Relaxed structures from a DFT study of the Cu vacancy on Al-terminated C2/m CuAl(110)

They can include metastable forms and reference structures, such as a clean host or a free molecule. Learned potentials proposed many of the starting structures, and made any amorphous part.

A slab (Al52Cu43), relaxed in r2SCAN with the first 44 atoms held:
95
Lattice="12.6464 0 0 -5.2226 11.5244 0 0 0 24" pbc="T T F"
Cu 2.035 2.912 6.5
Cu 8.359 2.912 6.5
Cu -0.576 8.674 6.5
Cu 5.747 8.674 6.5
Al 4.3 4.422 6.949
Al 10.623 4.422 6.949
Al 1.688 10.184 6.949
Al 8.012 10.184 6.949
Al 3.817 1.618 7.41
Al 10.14 1.618 7.41
Al 1.205 7.38 7.41
Al 7.528 7.38 7.41
Al 0.722 4.576 7.87
Al 7.045 4.576 7.87
Al -1.889 10.338 7.87
Al 4.434 10.338 7.87
Cu 5.598 0.325 8.319
Cu 11.921 0.325 8.319
Cu 2.986 6.087 8.319
Cu 9.31 6.087 8.319
Al 1.253 1.687 8.703
Al 7.577 1.687 8.703
Al -1.358 7.449 8.703
Al 4.965 7.449 8.703
Cu 2.939 3.515 8.879
Cu 9.262 3.515 8.879
Cu 0.328 9.277 8.879
Cu 6.651 9.277 8.879
Cu -1.304 4.92 9.288
Cu 5.019 4.92 9.288
Cu -3.916 10.682 9.288
Cu 2.408 10.682 9.288
Cu 3.387 0.563 9.696
Cu 9.71 0.563 9.696
Cu 0.775 6.326 9.696
Cu 7.098 6.326 9.696
Al 5.072 2.392 9.873
Al 11.396 2.392 9.873
Al 2.461 8.154 9.873
Al 8.784 8.154 9.873
Cu 0.728 3.753 10.257
Cu 7.051 3.753 10.257
Cu -1.883 9.516 10.257
Cu 4.44 9.516 10.257
Al 2.998 5.247 10.75
Al 9.352 5.257 10.732
Al 0.413 11.03 10.726
Al 6.722 11.022 10.718
Al 8.835 2.435 11.172
Al 2.538 2.462 11.176
Al -0.064 8.232 11.181
Al 6.247 8.206 11.177
Al 5.738 5.445 11.696
Al -0.554 5.457 11.667
Al -3.184 11.213 11.67
Al 3.127 11.202 11.701
Cu 4.314 1.137 12.07
Cu 10.627 1.136 12.097
Cu 1.682 6.896 12.083
Cu 8.033 6.894 12.091
Al 0.002 2.502 12.265
Al 6.308 2.544 12.366
Al -2.593 8.282 12.354
Al 3.705 8.278 12.359
Cu 8.007 4.354 12.603
Cu -0.941 10.138 12.596
Cu 5.392 10.11 12.6
Cu 1.637 4.317 12.711
Cu 7.429 11.491 13.141
Cu -2.578 5.71 13.18
Cu 3.694 5.735 13.195
Cu 1.075 11.513 13.192
Cu 1.955 1.475 13.492
Cu 8.28 1.421 13.619
Al 10.101 3.13 13.605
Cu -0.625 7.201 13.622
Cu 5.684 7.208 13.585
Al 1.213 8.946 13.63
Al 7.536 8.932 13.61
Al 3.762 3.192 13.657
Cu 5.802 4.484 14.026
Cu -3.11 10.247 13.999
Cu 3.236 10.255 14.021
Al -0.487 4.57 14.287
Al 10.374 0.341 14.522
Al 3.924 0.38 14.519
Al 1.519 6.114 14.52
Al 7.72 6.079 14.519
Al -0.173 1.905 14.861
Al 5.933 1.893 14.957
Al -2.944 7.657 14.962
Al 3.428 7.687 14.994
Al 7.872 3.503 15.067
Al -1.027 9.319 15.063
Al 5.338 9.307 15.087

A slab (Al52Cu43), relaxed in r2SCAN with the first 44 atoms held:
95
Lattice="12.6464 0 0 -5.2226 11.5244 0 0 0 24" pbc="T T F"
Cu 2.035 2.912 6.5
Cu 8.359 2.912 6.5
Cu -0.576 8.674 6.5
Cu 5.747 8.674 6.5
Al 4.3 4.422 6.949
Al 10.623 4.422 6.949
Al 1.688 10.184 6.949
Al 8.012 10.184 6.949
Al 3.817 1.618 7.41
Al 10.14 1.618 7.41
Al 1.205 7.38 7.41
Al 7.528 7.38 7.41
Al 0.722 4.576 7.87
Al 7.045 4.576 7.87
Al -1.889 10.338 7.87
Al 4.434 10.338 7.87
Cu 5.598 0.325 8.319
Cu 11.921 0.325 8.319
Cu 2.986 6.087 8.319
Cu 9.31 6.087 8.319
Al 1.253 1.687 8.703
Al 7.577 1.687 8.703
Al -1.358 7.449 8.703
Al 4.965 7.449 8.703
Cu 2.939 3.515 8.879
Cu 9.262 3.515 8.879
Cu 0.328 9.277 8.879
Cu 6.651 9.277 8.879
Cu -1.304 4.92 9.288
Cu 5.019 4.92 9.288
Cu -3.916 10.682 9.288
Cu 2.408 10.682 9.288
Cu 3.387 0.563 9.696
Cu 9.71 0.563 9.696
Cu 0.775 6.326 9.696
Cu 7.098 6.326 9.696
Al 5.072 2.392 9.873
Al 11.396 2.392 9.873
Al 2.461 8.154 9.873
Al 8.784 8.154 9.873
Cu 0.728 3.753 10.257
Cu 7.051 3.753 10.257
Cu -1.883 9.516 10.257
Cu 4.44 9.516 10.257
Al 3.025 5.26 10.726
Al 9.332 5.265 10.724
Al 0.39 11.049 10.738
Al 6.737 11.04 10.731
Al 2.54 2.448 11.2
Al 8.86 2.448 11.175
Al -0.064 8.214 11.154
Al 6.244 8.225 11.185
Al -0.592 5.453 11.659
Al 5.735 5.459 11.692
Al -3.17 11.189 11.671
Al 3.137 11.208 11.693
Cu 10.647 1.157 12.099
Cu 1.706 6.904 12.062
Cu 7.997 6.897 12.107
Cu 4.266 1.122 12.199
Al 6.316 2.509 12.342
Al -2.621 8.26 12.252
Al 0.026 2.532 12.372
Al 3.707 8.319 12.364
Cu 1.647 4.408 12.596
Cu 7.978 4.355 12.596
Cu -0.917 10.031 12.615
Cu 5.411 10.132 12.61
Cu 0.023 0.029 13.173
Cu 3.693 5.801 13.172
Cu 10.031 5.759 13.151
Cu 1.098 11.475 13.177
Cu -0.654 7.237 13.477
Cu 8.282 1.434 13.58
Al 10.083 3.215 13.611
Al 3.762 3.266 13.573
Cu 5.709 7.218 13.606
Al 1.161 8.95 13.658
Al 7.546 8.955 13.659
Al 2.03 1.196 14.024
Cu -0.517 4.494 13.993
Cu 5.807 4.517 14.008
Cu -3.044 10.194 14.012
Cu 3.204 10.243 14.025
Al 10.319 0.33 14.524
Al 7.791 6.078 14.529
Al 1.309 6.183 14.522
Al -0.974 11.381 14.656
Al -2.811 7.77 14.819
Al 5.838 1.861 14.906
Al -0.464 2.021 15.01
Al 3.35 7.665 14.96
Al 7.811 3.467 15.053
Al 1.553 3.617 15.097
Al 5.284 9.28 15.072

A slab (Al52Cu43), relaxed in r2SCAN with the first 44 atoms held:
95
Lattice="12.6464 0 0 -5.2226 11.5244 0 0 0 24" pbc="T T F"
Cu 2.035 2.912 6.5
Cu 8.359 2.912 6.5
Cu -0.576 8.674 6.5
Cu 5.747 8.674 6.5
Al 4.3 4.422 6.949
Al 10.623 4.422 6.949
Al 1.688 10.184 6.949
Al 8.012 10.184 6.949
Al 3.817 1.618 7.41
Al 10.14 1.618 7.41
Al 1.205 7.38 7.41
Al 7.528 7.38 7.41
Al 0.722 4.576 7.87
Al 7.045 4.576 7.87
Al -1.889 10.338 7.87
Al 4.434 10.338 7.87
Cu 5.598 0.325 8.319
Cu 11.921 0.325 8.319
Cu 2.986 6.087 8.319
Cu 9.31 6.087 8.319
Al 1.253 1.687 8.703
Al 7.577 1.687 8.703
Al -1.358 7.449 8.703
Al 4.965 7.449 8.703
Cu 2.939 3.515 8.879
Cu 9.262 3.515 8.879
Cu 0.328 9.277 8.879
Cu 6.651 9.277 8.879
Cu -1.304 4.92 9.288
Cu 5.019 4.92 9.288
Cu -3.916 10.682 9.288
Cu 2.408 10.682 9.288
Cu 3.387 0.563 9.696
Cu 9.71 0.563 9.696
Cu 0.775 6.326 9.696
Cu 7.098 6.326 9.696
Al 5.072 2.392 9.873
Al 11.396 2.392 9.873
Al 2.461 8.154 9.873
Al 8.784 8.154 9.873
Cu 0.728 3.753 10.257
Cu 7.051 3.753 10.257
Cu -1.883 9.516 10.257
Cu 4.44 9.516 10.257
Al 9.326 5.241 10.746
Al 3.007 5.254 10.742
Al 0.406 11.031 10.723
Al 6.741 11.016 10.729
Al 8.858 2.443 11.16
Al 2.518 2.456 11.18
Al -0.065 8.222 11.184
Al 6.251 8.215 11.189
Al -0.594 5.462 11.639
Al 5.769 5.451 11.697
Al -3.197 11.214 11.688
Al 3.12 11.196 11.674
Cu 4.29 1.137 12.092
Cu 10.64 1.13 12.064
Cu 1.683 6.894 12.114
Cu 8.03 6.894 12.084
Al 6.317 2.503 12.25
Al -0.018 2.531 12.352
Al -2.59 8.275 12.379
Al 3.72 8.284 12.351
Cu -0.935 10.128 12.594
Cu 5.379 10.15 12.601
Cu 8.012 4.281 12.684
Cu 1.626 4.354 12.656
Cu 3.713 5.762 13.149
Cu 10.032 5.699 13.205
Cu 1.09 11.514 13.171
Cu 7.413 11.517 13.19
Cu 8.266 1.441 13.492
Cu 1.988 1.468 13.581
Al 10.047 3.109 13.649
Al 3.835 3.203 13.605
Cu -0.605 7.163 13.64
Cu 5.696 7.196 13.611
Al 1.203 8.948 13.64
Al 7.546 8.944 13.595
Cu 5.854 4.462 13.995
Cu 3.228 10.243 14.014
Cu -3.101 10.29 14.008
Al -0.583 4.622 14.244
Al 4.072 0.354 14.518
Al 10.258 0.399 14.537
Al 7.717 5.991 14.506
Al 1.534 6.101 14.585
Al 6.125 2.057 14.82
Al -0.316 1.865 14.976
Al -2.997 7.623 14.979
Al 3.455 7.707 14.979
Al -1.072 9.275 15.049
Al 5.365 9.349 15.065
Al 1.665 3.475 15.178

A slab (Al52Cu43), relaxed in r2SCAN with the first 44 atoms held:
95
Lattice="12.6464 0 0 -5.2226 11.5244 0 0 0 24" pbc="T T F"
Cu 2.035 2.912 6.5
Cu 8.359 2.912 6.5
Cu -0.576 8.674 6.5
Cu 5.747 8.674 6.5
Al 4.3 4.422 6.949
Al 10.623 4.422 6.949
Al 1.688 10.184 6.949
Al 8.012 10.184 6.949
Al 3.817 1.618 7.41
Al 10.14 1.618 7.41
Al 1.205 7.38 7.41
Al 7.528 7.38 7.41
Al 0.722 4.576 7.87
Al 7.045 4.576 7.87
Al -1.889 10.338 7.87
Al 4.434 10.338 7.87
Cu 5.598 0.325 8.319
Cu 11.921 0.325 8.319
Cu 2.986 6.087 8.319
Cu 9.31 6.087 8.319
Al 1.253 1.687 8.703
Al 7.577 1.687 8.703
Al -1.358 7.449 8.703
Al 4.965 7.449 8.703
Cu 2.939 3.515 8.879
Cu 9.262 3.515 8.879
Cu 0.328 9.277 8.879
Cu 6.651 9.277 8.879
Cu -1.304 4.92 9.288
Cu 5.019 4.92 9.288
Cu -3.916 10.682 9.288
Cu 2.408 10.682 9.288
Cu 3.387 0.563 9.696
Cu 9.71 0.563 9.696
Cu 0.775 6.326 9.696
Cu 7.098 6.326 9.696
Al 5.072 2.392 9.873
Al 11.396 2.392 9.873
Al 2.461 8.154 9.873
Al 8.784 8.154 9.873
Cu 0.728 3.753 10.257
Cu 7.051 3.753 10.257
Cu -1.883 9.516 10.257
Cu 4.44 9.516 10.257
Al 9.344 5.268 10.725
Al 0.414 11.03 10.723
Al 6.727 11.025 10.726
Al 2.998 5.238 10.754
Al 2.524 2.442 11.195
Al 8.849 2.446 11.175
Al -0.063 8.23 11.18
Al 6.247 8.205 11.177
Al 5.734 5.445 11.697
Al -0.562 5.463 11.661
Al -3.19 11.205 11.664
Al 3.139 11.206 11.694
Cu 4.309 1.125 12.086
Cu 10.62 1.133 12.088
Cu 1.68 6.887 12.083
Cu 8.031 6.9 12.094
Al -0.029 2.536 12.251
Al 6.316 2.535 12.352
Al -2.591 8.283 12.36
Al 3.697 8.279 12.356
Cu 8.008 4.353 12.611
Cu -0.936 10.125 12.603
Cu 5.385 10.101 12.594
Cu 1.644 4.304 12.735
Cu -2.588 5.721 13.16
Cu 3.694 5.754 13.194
Cu 1.093 11.511 13.159
Cu 7.414 11.488 13.175
Cu 8.261 1.426 13.608
Al 3.817 3.221 13.572
Cu -0.619 7.182 13.603
Cu 5.682 7.224 13.587
Al 7.544 8.938 13.617
Al 1.208 8.951 13.632
Al 10.065 3.142 13.678
Al 1.834 1.413 13.889
Cu 5.815 4.498 14.026
Cu -3.085 10.269 14.006
Cu 3.235 10.258 14.009
Al -0.506 4.587 14.279
Al 10.373 0.349 14.523
Cu -0.54 2.06 14.528
Al 1.508 6.12 14.537
Al 7.708 6.081 14.518
Al 4.091 0.249 14.577
Al 5.953 1.909 14.953
Al -2.958 7.626 14.965
Al 3.421 7.699 14.991
Al 7.858 3.52 15.108
Al -1.024 9.22 15.106
Al 5.335 9.325 15.084

A slab (Al52Cu43), relaxed in r2SCAN with the first 44 atoms held:
95
Lattice="12.6464 0 0 -5.2226 11.5244 0 0 0 24" pbc="T T F"
Cu 2.035 2.912 6.5
Cu 8.359 2.912 6.5
Cu -0.576 8.674 6.5
Cu 5.747 8.674 6.5
Al 4.3 4.422 6.949
Al 10.623 4.422 6.949
Al 1.688 10.184 6.949
Al 8.012 10.184 6.949
Al 3.817 1.618 7.41
Al 10.14 1.618 7.41
Al 1.205 7.38 7.41
Al 7.528 7.38 7.41
Al 0.722 4.576 7.87
Al 7.045 4.576 7.87
Al -1.889 10.338 7.87
Al 4.434 10.338 7.87
Cu 5.598 0.325 8.319
Cu 11.921 0.325 8.319
Cu 2.986 6.087 8.319
Cu 9.31 6.087 8.319
Al 1.253 1.687 8.703
Al 7.577 1.687 8.703
Al -1.358 7.449 8.703
Al 4.965 7.449 8.703
Cu 2.939 3.515 8.879
Cu 9.262 3.515 8.879
Cu 0.328 9.277 8.879
Cu 6.651 9.277 8.879
Cu -1.304 4.92 9.288
Cu 5.019 4.92 9.288
Cu -3.916 10.682 9.288
Cu 2.408 10.682 9.288
Cu 3.387 0.563 9.696
Cu 9.71 0.563 9.696
Cu 0.775 6.326 9.696
Cu 7.098 6.326 9.696
Al 5.072 2.392 9.873
Al 11.396 2.392 9.873
Al 2.461 8.154 9.873
Al 8.784 8.154 9.873
Cu 0.728 3.753 10.257
Cu 7.051 3.753 10.257
Cu -1.883 9.516 10.257
Cu 4.44 9.516 10.257
Al 3.012 5.239 10.745
Al 9.336 5.256 10.721
Al 0.39 11.014 10.747
Al 6.738 11.026 10.729
Al 8.841 2.436 11.171
Al 2.533 2.458 11.19
Al -0.052 8.225 11.169
Al 6.239 8.212 11.177
Al -0.593 5.468 11.612
Al 5.733 5.45 11.687
Al -3.159 11.212 11.698
Al 3.123 11.2 11.701
Cu 4.309 1.138 12.078
Cu 10.633 1.145 12.083
Cu 1.699 6.885 12.084
Cu 8.009 6.889 12.1
Al 0.015 2.502 12.332
Al -2.597 8.249 12.256
Al 6.326 2.516 12.368
Al 3.707 8.296 12.361
Cu 7.995 4.355 12.602
Cu 5.396 10.124 12.602
Cu 1.597 4.383 12.656
Cu -0.912 10.032 12.691
Cu -2.596 5.733 13.156
Cu 3.701 5.77 13.182
Cu 1.073 11.483 13.198
Cu 7.426 11.507 13.158
Cu -0.607 7.199 13.526
Cu 1.976 1.436 13.599
Cu 8.265 1.403 13.621
Al 10.067 3.12 13.61
Al 3.816 3.199 13.583
Cu 5.714 7.217 13.604
Al 7.557 8.943 13.613
Al 1.194 8.949 13.652
Cu 5.823 4.521 14.002
Cu -3.076 10.217 13.992
Cu 3.221 10.244 14.042
Al -0.577 4.639 14.215
Al 3.999 0.222 14.494
Al 10.338 0.34 14.525
Al 7.799 6.103 14.533
Al 1.47 6.175 14.582
Al -2.81 7.817 14.828
Al 5.927 1.844 14.964
Al -0.285 1.871 14.967
Al 3.427 7.714 14.982
Al 7.832 3.504 15.068
Al 5.354 9.311 15.076
Al 1.677 3.519 15.167

A slab (Al52Cu43), relaxed in r2SCAN with the first 44 atoms held:
95
Lattice="12.6464 0 0 -5.2226 11.5244 0 0 0 24" pbc="T T F"
Cu 2.035 2.912 6.5
Cu 8.359 2.912 6.5
Cu -0.576 8.674 6.5
Cu 5.747 8.674 6.5
Al 4.3 4.422 6.949
Al 10.623 4.422 6.949
Al 1.688 10.184 6.949
Al 8.012 10.184 6.949
Al 3.817 1.618 7.41
Al 10.14 1.618 7.41
Al 1.205 7.38 7.41
Al 7.528 7.38 7.41
Al 0.722 4.576 7.87
Al 7.045 4.576 7.87
Al -1.889 10.338 7.87
Al 4.434 10.338 7.87
Cu 5.598 0.325 8.319
Cu 11.921 0.325 8.319
Cu 2.986 6.087 8.319
Cu 9.31 6.087 8.319
Al 1.253 1.687 8.703
Al 7.577 1.687 8.703
Al -1.358 7.449 8.703
Al 4.965 7.449 8.703
Cu 2.939 3.515 8.879
Cu 9.262 3.515 8.879
Cu 0.328 9.277 8.879
Cu 6.651 9.277 8.879
Cu -1.304 4.92 9.288
Cu 5.019 4.92 9.288
Cu -3.916 10.682 9.288
Cu 2.408 10.682 9.288
Cu 3.387 0.563 9.696
Cu 9.71 0.563 9.696
Cu 0.775 6.326 9.696
Cu 7.098 6.326 9.696
Al 5.072 2.392 9.873
Al 11.396 2.392 9.873
Al 2.461 8.154 9.873
Al 8.784 8.154 9.873
Cu 0.728 3.753 10.257
Cu 7.051 3.753 10.257
Cu -1.883 9.516 10.257
Cu 4.44 9.516 10.257
Al 3.005 5.243 10.748
Al 9.34 5.273 10.72
Al 0.417 11.027 10.723
Al 6.725 11.033 10.724
Al 2.525 2.43 11.185
Al 8.858 2.452 11.168
Al -0.072 8.218 11.182
Al 6.246 8.218 11.18
Al -0.562 5.458 11.682
Al 5.738 5.452 11.695
Al -3.189 11.189 11.661
Al 3.144 11.21 11.689
Cu 4.317 1.124 12.087
Cu 10.618 1.137 12.114
Cu 1.696 6.897 12.068
Cu 8.021 6.92 12.084
Al -0.045 2.548 12.302
Al 6.326 2.531 12.339
Al -2.598 8.294 12.359
Al 3.705 8.287 12.358
Cu 7.994 4.365 12.586
Cu -0.93 10.126 12.602
Cu 5.392 10.115 12.606
Cu 1.694 4.28 12.691
Cu 10.02 5.772 13.132
Cu 0.005 0.017 13.153
Cu 6.336 0.001 13.152
Cu 3.693 5.754 13.184
Cu 8.306 1.461 13.589
Al 3.842 3.236 13.552
Al 10.111 3.239 13.588
Cu -0.628 7.167 13.592
Cu 5.678 7.218 13.583
Al 1.198 8.949 13.613
Al 7.527 8.966 13.637
Al 1.912 1.397 13.871
Cu -0.497 4.503 13.988
Cu 5.834 4.496 14.033
Cu -3.073 10.267 14.014
Cu 3.216 10.265 14.006
Al 10.365 0.336 14.531
Al 1.405 5.991 14.493
Al 7.709 6.09 14.504
Al 4.153 0.212 14.598
Al 5.979 1.929 14.942
Al -0.419 2.161 14.965
Al -2.957 7.623 14.957
Al 3.335 7.628 14.964
Al 7.914 3.529 15.076
Al -1.01 9.187 15.111
Al 5.26 9.272 15.069

A slab (Al52Cu43), relaxed in r2SCAN with the first 44 atoms held:
95
Lattice="12.6464 0 0 -5.2226 11.5244 0 0 0 24" pbc="T T F"
Cu 2.035 2.912 6.5
Cu 8.359 2.912 6.5
Cu -0.576 8.674 6.5
Cu 5.747 8.674 6.5
Al 4.3 4.422 6.949
Al 10.623 4.422 6.949
Al 1.688 10.184 6.949
Al 8.012 10.184 6.949
Al 3.817 1.618 7.41
Al 10.14 1.618 7.41
Al 1.205 7.38 7.41
Al 7.528 7.38 7.41
Al 0.722 4.576 7.87
Al 7.045 4.576 7.87
Al -1.889 10.338 7.87
Al 4.434 10.338 7.87
Cu 5.598 0.325 8.319
Cu 11.921 0.325 8.319
Cu 2.986 6.087 8.319
Cu 9.31 6.087 8.319
Al 1.253 1.687 8.703
Al 7.577 1.687 8.703
Al -1.358 7.449 8.703
Al 4.965 7.449 8.703
Cu 2.939 3.515 8.879
Cu 9.262 3.515 8.879
Cu 0.328 9.277 8.879
Cu 6.651 9.277 8.879
Cu -1.304 4.92 9.288
Cu 5.019 4.92 9.288
Cu -3.916 10.682 9.288
Cu 2.408 10.682 9.288
Cu 3.387 0.563 9.696
Cu 9.71 0.563 9.696
Cu 0.775 6.326 9.696
Cu 7.098 6.326 9.696
Al 5.072 2.392 9.873
Al 11.396 2.392 9.873
Al 2.461 8.154 9.873
Al 8.784 8.154 9.873
Cu 0.728 3.753 10.257
Cu 7.051 3.753 10.257
Cu -1.883 9.516 10.257
Cu 4.44 9.516 10.257
Al 3.014 5.255 10.737
Al 9.338 5.251 10.72
Al 0.416 11.043 10.73
Al 6.731 11.016 10.716
Al 2.504 2.448 11.187
Al 8.838 2.437 11.163
Al -0.061 8.232 11.178
Al 6.244 8.199 11.162
Al -0.584 5.463 11.632
Al 5.748 5.45 11.694
Al -3.192 11.166 11.667
Al 3.154 11.22 11.707
Cu 4.3 1.152 12.094
Cu 10.669 1.164 12.052
Cu 1.683 6.9 12.085
Cu 8.021 6.898 12.081
Al 3.699 8.275 12.341
Al 6.323 2.524 12.354
Al -2.581 8.282 12.358
Al -0.015 2.509 12.546
Cu 1.608 4.384 12.606
Cu 7.995 4.352 12.604
Cu -0.925 10.134 12.587
Cu 5.386 10.084 12.565
Cu -2.613 5.767 13.139
Cu 7.426 11.482 13.142
Cu 3.71 5.752 13.173
Cu 1.102 11.518 13.163
Cu 2.036 1.36 13.502
Al 10.081 3.149 13.546
Cu 8.279 1.434 13.648
Al 3.762 3.2 13.648
Cu -0.58 7.165 13.619
Cu 5.684 7.241 13.594
Al 7.548 8.945 13.575
Al 1.207 8.962 13.625
Cu 5.806 4.477 14.012
Cu -3.09 10.241 14.003
Cu 3.235 10.233 14.004
Al -0.647 4.71 14.301
Al 10.394 0.34 14.377
Al 4.022 0.3 14.534
Al 7.703 6.086 14.513
Al 1.561 6.039 14.554
Al 5.955 1.903 14.956
Al 1.34 3.197 14.953
Al -2.968 7.651 14.96
Al 3.423 7.73 14.974
Al 7.888 3.52 15.083
Al -1.027 9.256 15.064
Al 5.365 9.368 15.079

A slab (Al52Cu43), relaxed in r2SCAN with the first 44 atoms held:
95
Lattice="12.6464 0 0 -5.2226 11.5244 0 0 0 24" pbc="T T F"
Cu 2.035 2.912 6.5
Cu 8.359 2.912 6.5
Cu -0.576 8.674 6.5
Cu 5.747 8.674 6.5
Al 4.3 4.422 6.949
Al 10.623 4.422 6.949
Al 1.688 10.184 6.949
Al 8.012 10.184 6.949
Al 3.817 1.618 7.41
Al 10.14 1.618 7.41
Al 1.205 7.38 7.41
Al 7.528 7.38 7.41
Al 0.722 4.576 7.87
Al 7.045 4.576 7.87
Al -1.889 10.338 7.87
Al 4.434 10.338 7.87
Cu 5.598 0.325 8.319
Cu 11.921 0.325 8.319
Cu 2.986 6.087 8.319
Cu 9.31 6.087 8.319
Al 1.253 1.687 8.703
Al 7.577 1.687 8.703
Al -1.358 7.449 8.703
Al 4.965 7.449 8.703
Cu 2.939 3.515 8.879
Cu 9.262 3.515 8.879
Cu 0.328 9.277 8.879
Cu 6.651 9.277 8.879
Cu -1.304 4.92 9.288
Cu 5.019 4.92 9.288
Cu -3.916 10.682 9.288
Cu 2.408 10.682 9.288
Cu 3.387 0.563 9.696
Cu 9.71 0.563 9.696
Cu 0.775 6.326 9.696
Cu 7.098 6.326 9.696
Al 5.072 2.392 9.873
Al 11.396 2.392 9.873
Al 2.461 8.154 9.873
Al 8.784 8.154 9.873
Cu 0.728 3.753 10.257
Cu 7.051 3.753 10.257
Cu -1.883 9.516 10.257
Cu 4.44 9.516 10.257
Al 3.048 5.296 10.713
Al 9.329 5.252 10.717
Al 6.736 11.022 10.711
Al 0.39 11.059 10.738
Al 2.515 2.446 11.209
Al 8.845 2.44 11.165
Al -0.063 8.239 11.168
Al 6.244 8.203 11.165
Al -0.616 5.486 11.623
Al 5.75 5.449 11.706
Al -3.177 11.157 11.662
Al 3.16 11.224 11.698
Cu 10.681 1.172 12.056
Cu 1.686 6.924 12.084
Cu 8.014 6.897 12.083
Cu 4.239 1.13 12.212
Al 6.304 2.51 12.343
Al 3.699 8.293 12.344
Al -2.592 8.275 12.355
Cu 1.606 4.466 12.484
Al -0.014 2.545 12.589
Cu 7.985 4.341 12.603
Cu -0.922 10.091 12.617
Cu 5.395 10.089 12.568
Cu 6.342 0.002 13.138
Cu 10.014 5.767 13.139
Cu 7.442 11.481 13.12
Cu 3.707 5.777 13.169
Cu 8.291 1.437 13.64
Al 10.079 3.16 13.563
Cu -0.583 7.176 13.558
Cu 5.676 7.252 13.595
Al 7.547 8.945 13.591
Al 1.199 8.978 13.64
Al 3.706 3.251 13.667
Al 1.945 1.205 14
Cu 5.789 4.458 14.018
Cu -3.055 10.217 14.039
Cu 3.238 10.246 13.995
Al -0.652 4.728 14.295
Al 10.414 0.339 14.383
Al 7.674 6.067 14.506
Al 1.541 6.053 14.551
Al 4.241 0.058 14.684
Cu 1.403 3.478 14.656
Al 5.917 1.927 14.938
Al -3.003 7.612 14.964
Al 3.403 7.742 14.974
Al 7.877 3.508 15.084
Al 5.351 9.364 15.087
Al -1.002 9.078 15.186

A slab (Al52Cu43), relaxed in r2SCAN with the first 44 atoms held:
95
Lattice="12.6464 0 0 -5.2226 11.5244 0 0 0 24" pbc="T T F"
Cu 2.035 2.912 6.5
Cu 8.359 2.912 6.5
Cu -0.576 8.674 6.5
Cu 5.747 8.674 6.5
Al 4.3 4.422 6.949
Al 10.623 4.422 6.949
Al 1.688 10.184 6.949
Al 8.012 10.184 6.949
Al 3.817 1.618 7.41
Al 10.14 1.618 7.41
Al 1.205 7.38 7.41
Al 7.528 7.38 7.41
Al 0.722 4.576 7.87
Al 7.045 4.576 7.87
Al -1.889 10.338 7.87
Al 4.434 10.338 7.87
Cu 5.598 0.325 8.319
Cu 11.921 0.325 8.319
Cu 2.986 6.087 8.319
Cu 9.31 6.087 8.319
Al 1.253 1.687 8.703
Al 7.577 1.687 8.703
Al -1.358 7.449 8.703
Al 4.965 7.449 8.703
Cu 2.939 3.515 8.879
Cu 9.262 3.515 8.879
Cu 0.328 9.277 8.879
Cu 6.651 9.277 8.879
Cu -1.304 4.92 9.288
Cu 5.019 4.92 9.288
Cu -3.916 10.682 9.288
Cu 2.408 10.682 9.288
Cu 3.387 0.563 9.696
Cu 9.71 0.563 9.696
Cu 0.775 6.326 9.696
Cu 7.098 6.326 9.696
Al 5.072 2.392 9.873
Al 11.396 2.392 9.873
Al 2.461 8.154 9.873
Al 8.784 8.154 9.873
Cu 0.728 3.753 10.257
Cu 7.051 3.753 10.257
Cu -1.883 9.516 10.257
Cu 4.44 9.516 10.257
Al 3.013 5.278 10.714
Al 9.345 5.264 10.727
Al 0.419 11.02 10.72
Al 6.749 11.033 10.745
Al 8.869 2.446 11.179
Al 2.554 2.464 11.158
Al -0.084 8.213 11.18
Al 6.244 8.211 11.175
Al -0.575 5.435 11.693
Al 5.75 5.445 11.681
Al 3.132 11.2 11.692
Al -3.177 11.314 11.763
Cu 4.35 1.17 12.029
Cu 10.64 1.136 12.1
Cu 1.677 6.89 12.098
Cu 8.008 6.891 12.085
Al 6.344 2.534 12.343
Al -2.607 8.265 12.327
Al 3.702 8.29 12.35
Al 0.107 2.408 12.371
Cu 1.672 4.343 12.576
Cu 8.007 4.349 12.597
Cu 5.38 10.109 12.588
Cu -0.979 10.159 12.563
Cu 3.706 5.766 13.133
Cu 10.036 5.734 13.161
Cu 1.064 11.477 13.167
Cu 7.429 11.506 13.203
Al 3.79 3.204 13.51
Cu 8.259 1.403 13.586
Al 10.087 3.177 13.642
Cu -0.646 7.181 13.607
Cu 5.685 7.183 13.593
Al 1.178 8.934 13.607
Al 7.494 8.933 13.609
Cu -0.489 4.411 14.006
Cu 5.8 4.494 13.994
Cu -3.143 10.152 14.008
Cu 3.191 10.226 14.012
Al 3.65 0.483 14.335
Al 10.29 0.281 14.507
Al 1.38 6.004 14.517
Al 7.736 6.044 14.517
Al 5.829 1.817 14.89
Al 1.595 3.315 14.938
Al -2.937 7.649 14.923
Al 3.343 7.596 14.936
Al -0.474 1.906 14.958
Al 7.787 3.438 15.044
Al -1.038 9.381 15.003
Al 5.255 9.238 15.058
